Relaxed structures from a DFT study of CH3NC(CH3)O adsorbed on Ir(111)

They can include metastable forms and reference structures, such as a clean host or a free molecule. Learned potentials proposed many of the starting structures, and made any amorphous part.

A slab (C3H6Ir96NO), relaxed in rev-vdW-DF2 with the first 64 atoms held:
107
Lattice="10.9144 0 0 -5.4572 9.4522 0 0 0 30" pbc="T T F"
Ir 1.364 0.788 6
Ir 4.093 0.788 6
Ir 6.822 0.788 6
Ir 9.55 0.788 6
Ir 0 3.151 6
Ir 2.729 3.151 6
Ir 5.457 3.151 6
Ir 8.186 3.151 6
Ir -1.364 5.514 6
Ir 1.364 5.514 6
Ir 4.093 5.514 6
Ir 6.822 5.514 6
Ir -2.729 7.877 6
Ir 0 7.877 6
Ir 2.729 7.877 6
Ir 5.457 7.877 6
Ir 0 0 8.228
Ir 2.729 0 8.228
Ir 5.457 0 8.228
Ir 8.186 0 8.228
Ir -1.364 2.363 8.228
Ir 1.364 2.363 8.228
Ir 4.093 2.363 8.228
Ir 6.822 2.363 8.228
Ir -2.729 4.726 8.228
Ir 0 4.726 8.228
Ir 2.729 4.726 8.228
Ir 5.457 4.726 8.228
Ir -4.093 7.089 8.228
Ir -1.364 7.089 8.228
Ir 1.364 7.089 8.228
Ir 4.093 7.089 8.228
Ir 0 1.575 10.456
Ir 2.729 1.575 10.456
Ir 5.457 1.575 10.456
Ir 8.186 1.575 10.456
Ir -1.364 3.938 10.456
Ir 1.364 3.938 10.456
Ir 4.093 3.938 10.456
Ir 6.822 3.938 10.456
Ir -2.729 6.301 10.456
Ir 0 6.301 10.456
Ir 2.729 6.301 10.456
Ir 5.457 6.301 10.456
Ir -4.093 8.665 10.456
Ir -1.364 8.665 10.456
Ir 1.364 8.665 10.456
Ir 4.093 8.665 10.456
Ir 1.364 0.788 12.684
Ir 4.093 0.788 12.684
Ir 6.822 0.788 12.684
Ir 9.55 0.788 12.684
Ir 0 3.151 12.684
Ir 2.729 3.151 12.684
Ir 5.457 3.151 12.684
Ir 8.186 3.151 12.684
Ir -1.364 5.514 12.684
Ir 1.364 5.514 12.684
Ir 4.093 5.514 12.684
Ir 6.822 5.514 12.684
Ir -2.729 7.877 12.684
Ir 0 7.877 12.684
Ir 2.729 7.877 12.684
Ir 5.457 7.877 12.684
Ir 0.008 0.018 14.928
Ir 8.193 0.001 14.897
Ir -1.341 2.351 14.926
Ir 1.37 2.358 14.927
Ir 4.096 2.361 14.896
Ir 6.828 2.362 14.898
Ir -2.719 4.72 14.898
Ir 0.017 4.712 14.921
Ir 2.717 4.711 14.931
Ir 5.456 4.725 14.893
Ir -4.094 7.09 14.894
Ir -1.361 7.085 14.897
Ir 1.368 7.083 14.899
Ir 4.097 7.087 14.894
Ir -2.728 9.45 14.892
Ir 0.006 9.449 14.897
Ir 2.789 1.54 17.068
Ir 5.475 1.567 17.082
Ir 8.178 1.566 17.079
Ir 1.372 3.932 17.137
Ir 4.125 3.93 17.077
Ir 6.827 3.936 17.08
Ir -1.397 3.955 17.068
Ir -2.724 6.298 17.079
Ir 0.004 6.314 17.079
Ir 2.744 6.309 17.08
Ir 5.464 6.296 17.078
Ir -4.067 8.64 17.076
Ir 4.092 8.645 17.073
Ir -1.35 8.654 17.082
Ir 1.378 8.655 17.081
Ir 0.01 1.571 17.192
N 0.167 1.755 19.246
O 1.279 3.775 19.188
H 9.622 0.3 19.646
C 0.767 2.779 19.829
H -5.084 9.256 20.027
C -0.335 0.649 20.062
H -0.498 0.947 21.105
C 0.914 2.89 21.326
H 1.475 3.803 21.547
H 1.454 2.025 21.735
H -0.068 2.946 21.819

A slab (C3H6Ir96NO), relaxed in rev-vdW-DF2 with the first 64 atoms held:
107
Lattice="10.9144 0 0 -5.4572 9.4522 0 0 0 30" pbc="T T F"
Ir 1.364 0.788 6
Ir 4.093 0.788 6
Ir 6.822 0.788 6
Ir 9.55 0.788 6
Ir 0 3.151 6
Ir 2.729 3.151 6
Ir 5.457 3.151 6
Ir 8.186 3.151 6
Ir -1.364 5.514 6
Ir 1.364 5.514 6
Ir 4.093 5.514 6
Ir 6.822 5.514 6
Ir -2.729 7.877 6
Ir 0 7.877 6
Ir 2.729 7.877 6
Ir 5.457 7.877 6
Ir 0 0 8.228
Ir 2.729 0 8.228
Ir 5.457 0 8.228
Ir 8.186 0 8.228
Ir -1.364 2.363 8.228
Ir 1.364 2.363 8.228
Ir 4.093 2.363 8.228
Ir 6.822 2.363 8.228
Ir -2.729 4.726 8.228
Ir 0 4.726 8.228
Ir 2.729 4.726 8.228
Ir 5.457 4.726 8.228
Ir -4.093 7.089 8.228
Ir -1.364 7.089 8.228
Ir 1.364 7.089 8.228
Ir 4.093 7.089 8.228
Ir 0 1.575 10.456
Ir 2.729 1.575 10.456
Ir 5.457 1.575 10.456
Ir 8.186 1.575 10.456
Ir -1.364 3.938 10.456
Ir 1.364 3.938 10.456
Ir 4.093 3.938 10.456
Ir 6.822 3.938 10.456
Ir -2.729 6.301 10.456
Ir 0 6.301 10.456
Ir 2.729 6.301 10.456
Ir 5.457 6.301 10.456
Ir -4.093 8.665 10.456
Ir -1.364 8.665 10.456
Ir 1.364 8.665 10.456
Ir 4.093 8.665 10.456
Ir 1.364 0.788 12.684
Ir 4.093 0.788 12.684
Ir 6.822 0.788 12.684
Ir 9.55 0.788 12.684
Ir 0 3.151 12.684
Ir 2.729 3.151 12.684
Ir 5.457 3.151 12.684
Ir 8.186 3.151 12.684
Ir -1.364 5.514 12.684
Ir 1.364 5.514 12.684
Ir 4.093 5.514 12.684
Ir 6.822 5.514 12.684
Ir -2.729 7.877 12.684
Ir 0 7.877 12.684
Ir 2.729 7.877 12.684
Ir 5.457 7.877 12.684
Ir 1.368 2.354 14.895
Ir 4.096 2.357 14.892
Ir 6.825 2.357 14.896
Ir 9.552 2.354 14.892
Ir -2.721 4.726 14.895
Ir 0.005 4.73 14.894
Ir 2.731 4.724 14.895
Ir 5.462 4.725 14.897
Ir -4.084 7.087 14.897
Ir -1.358 7.107 14.927
Ir 1.365 7.103 14.92
Ir 4.094 7.086 14.9
Ir -5.453 9.449 14.898
Ir -2.706 9.441 14.929
Ir 0.003 9.449 14.927
Ir 2.715 9.439 14.929
Ir 0.008 1.567 17.08
Ir 2.733 1.589 17.078
Ir 5.463 1.622 17.068
Ir 8.203 1.584 17.075
Ir -1.353 3.924 17.08
Ir 1.376 3.924 17.079
Ir 4.104 3.937 17.08
Ir 6.837 3.937 17.083
Ir 0.012 6.245 17.066
Ir -2.728 6.278 17.076
Ir 2.751 6.275 17.078
Ir 5.467 6.295 17.084
Ir -4.1 8.654 17.074
Ir 1.377 8.657 17.141
Ir 4.119 8.655 17.078
Ir -1.355 8.654 17.198
O 1.194 8.64 19.189
N -1.111 8.675 19.251
H -3.09 8.102 19.653
C 0.076 8.681 19.832
H 2.741 0.345 20.041
C -2.321 8.768 20.071
H -2.136 8.476 21.112
C 0.248 8.737 21.33
H 1.32 8.777 21.549
H 5.216 0.174 21.753
H -0.182 7.847 21.812
